Relaxed structures: P63/mmc Dy(10-10) on I4/mmm Ba2ZrO4(001)

5 cells of Dy(10-10) on 6 of Ba2ZrO4(001), with [2-423] along [2-10]; the film is strained by +3.3% and +0.8% in the plane and −1.5% along its normal. The learned potential PET-MAD placed the film on the substrate, for up to three pairs of terminations. DFT then relaxed up to 6 Å on each side of the interface, with the rest of the substrate held and the rest of the film rigid, and the same atoms of each slab alone.

The interface (Ba36Dy40O72Zr18), relaxed in r2SCAN+rVV10:
166
Lattice="4.1816 8.3632 0 -8.3632 8.3632 0 0 0 44.8" pbc="T T F"
O -0.012 4.186 7.123
O -4.193 8.367 7.123
O -0.012 8.367 7.123
O 4.17 8.367 7.123
O -4.193 12.549 7.123
O -0.012 12.549 7.123
Ba -2.087 2.093 7.242
Ba -6.269 6.275 7.242
Ba -2.087 6.275 7.242
Ba 2.094 6.275 7.242
Ba -6.269 10.457 7.242
Ba -2.087 10.457 7.242
Zr -0.003 0.002 9.188
O -0.007 2.093 9.193
Zr -4.185 4.184 9.188
O -2.096 4.179 9.191
Zr -0.003 4.184 9.188
O 2.086 4.179 9.191
O -4.188 6.275 9.193
O -0.007 6.275 9.193
O -6.277 8.36 9.191
Zr -4.185 8.366 9.188
O -2.095 8.36 9.191
Zr -0.003 8.366 9.188
O 2.086 8.36 9.191
O -4.188 10.457 9.193
O -0.007 10.457 9.193
Zr -4.185 12.547 9.188
O -2.095 12.542 9.191
O -4.188 14.638 9.193
Ba -2.094 6.273 11.196
Ba 2.088 6.273 11.196
Ba -6.276 10.454 11.196
Ba -2.094 10.454 11.196
Ba 2.088 10.454 11.196
Ba -2.094 14.636 11.196
O -0.005 0.008 11.338
O -4.187 4.19 11.338
O -0.005 4.19 11.338
O -4.187 8.371 11.338
O -0.006 8.371 11.338
O -4.187 12.553 11.338
O -2.091 2.091 13.801
O -6.272 6.272 13.801
O -2.091 6.272 13.801
O 2.091 6.272 13.801
O -6.272 10.454 13.801
O -2.091 10.454 13.801
Ba 0 0 13.937
Ba -4.182 4.182 13.937
Ba 0 4.182 13.937
Ba -4.182 8.363 13.937
Ba 0 8.363 13.937
Ba -4.182 12.545 13.937
Zr -2.091 2.091 15.919
O 0 2.091 15.919
O -2.091 4.182 15.919
O 2.091 4.182 15.919
Zr -6.272 6.272 15.919
O -4.182 6.272 15.919
Zr -2.091 6.272 15.919
O 0 6.272 15.919
Zr 2.091 6.272 15.919
O -6.272 8.363 15.919
O -2.091 8.363 15.919
O 2.091 8.363 15.919
Zr -6.272 10.454 15.919
O -4.182 10.454 15.919
Zr -2.091 10.454 15.919
O 0 10.454 15.919
O -2.091 12.545 15.919
O -4.182 14.636 15.919
Ba 0 0 17.902
Ba -4.182 4.182 17.902
Ba 0 4.182 17.902
Ba -4.182 8.363 17.902
Ba 0 8.363 17.902
Ba -4.182 12.545 17.902
O -2.091 2.091 18.038
O -6.272 6.272 18.038
O -2.091 6.272 18.038
O 2.091 6.272 18.038
O -6.272 10.454 18.038
O -2.091 10.454 18.038
O -0.02 4.204 20.547
O -4.191 8.347 20.545
O -8.328 8.364 20.528
O 0.001 8.374 20.53
O -4.158 12.541 20.543
O -0.014 12.549 20.574
Ba -2.096 2.11 20.66
Ba -6.266 6.269 20.679
Ba -2.091 6.267 20.663
Ba 2.087 6.271 20.661
Ba -6.261 10.444 20.664
Ba -2.093 10.468 20.674
O 0.003 2.096 22.621
Zr 0.011 4.176 22.637
O 2.082 4.177 22.621
Zr -4.165 8.351 22.64
O -2.079 8.359 22.623
Zr -0.004 8.382 22.614
O 2.09 8.379 22.599
O -4.173 10.446 22.644
Zr -4.191 12.545 22.643
O -4.192 14.639 22.649
Zr -4.181 16.723 22.612
Zr -4.188 4.203 22.67
O -2.089 4.188 22.661
O -4.161 6.27 22.665
O -0.005 6.278 22.666
O -6.265 8.349 22.687
O -0.004 10.469 22.663
O -2.091 12.564 22.721
Ba -2.111 2.127 24.558
Ba -2.021 6.26 24.601
Ba 2.072 6.303 24.596
Ba -6.256 10.365 24.607
Ba -2.108 10.527 24.674
O -0.059 0.072 24.766
O -0.036 4.16 24.85
O -4.072 8.315 24.794
O 0.028 8.393 24.79
O -4.282 12.524 24.775
Ba -2.14 14.62 24.75
O -4.09 4.197 24.885
Dy -0.234 0.26 26.923
Dy -3.828 8.144 26.948
Dy 0.068 8.523 26.964
Dy -4.622 12.447 26.952
Dy -0.052 4.122 27.069
Dy -3.951 4.197 27.117
Dy -2.443 14.638 28.383
Dy -2.272 10.823 28.539
Dy 2.134 6.437 28.577
Dy -5.934 9.787 28.565
Dy 2.057 10.014 29.752
Dy -4.331 6.641 30.284
Dy -1.066 8.126 30.257
Dy 1.31 3.537 30.522
Dy -3.904 13.07 30.563
Dy -7.527 8.311 31.162
Dy -1.585 4.931 31.283
Dy -4.108 9.861 31.342
Dy -0.738 11.651 31.255
Dy 1.751 6.795 31.562
Dy -0.364 2.478 33.393
Dy -2.873 7.496 33.393
Dy 0.472 9.169 33.393
Dy -5.382 12.514 33.393
Dy -2.037 14.187 33.393
Dy -3.296 4.15 34.405
Dy 0.05 5.823 34.405
Dy 3.395 7.496 34.405
Dy -5.805 9.168 34.405
Dy -2.459 10.841 34.405
Dy 1.3 3.307 36.402
Dy -4.554 6.653 36.402
Dy -1.209 8.325 36.402
Dy 2.136 9.998 36.402
Dy -3.718 13.343 36.402
Dy -1.627 4.982 37.427
Dy 1.718 6.655 37.427
Dy -7.481 8.327 37.427
Dy -4.136 10 37.427
Dy -0.791 11.673 37.427

The strained slab of P63/mmc Dy(10-10) alone (Dy40), relaxed in r2SCAN+rVV10:
40
Lattice="4.1816 8.3632 0 -8.3632 8.3632 0 0 0 24" pbc="T T F"
Dy -0.36 2.488 6.965
Dy -2.87 7.508 6.965
Dy 0.476 9.178 6.965
Dy -5.379 12.526 6.965
Dy -2.034 14.199 6.965
Dy -3.288 4.162 8.011
Dy 0.057 5.834 8.011
Dy 3.403 7.507 8.012
Dy -5.797 9.181 8.012
Dy -2.451 10.853 8.011
Dy 1.312 3.326 9.92
Dy -4.543 6.671 9.919
Dy -1.197 8.344 9.919
Dy 2.149 10.017 9.919
Dy -3.706 13.361 9.92
Dy -1.617 4.999 10.938
Dy 1.729 6.672 10.938
Dy -7.471 8.344 10.938
Dy -4.125 10.016 10.938
Dy -0.78 11.689 10.938
Dy -0.359 2.492 13.095
Dy -2.868 7.51 13.095
Dy 0.478 9.183 13.095
Dy -5.377 12.528 13.095
Dy -2.031 14.201 13.095
Dy -3.29 4.164 14.107
Dy 0.055 5.837 14.107
Dy 3.401 7.51 14.107
Dy -5.799 9.182 14.107
Dy -2.454 10.855 14.107
Dy 1.306 3.321 16.104
Dy -4.549 6.667 16.104
Dy -1.203 8.339 16.104
Dy 2.142 10.012 16.104
Dy -3.712 13.357 16.104
Dy -1.622 4.996 17.129
Dy 1.724 6.668 17.129
Dy -7.476 8.341 17.129
Dy -4.131 10.014 17.129
Dy -0.785 11.687 17.129
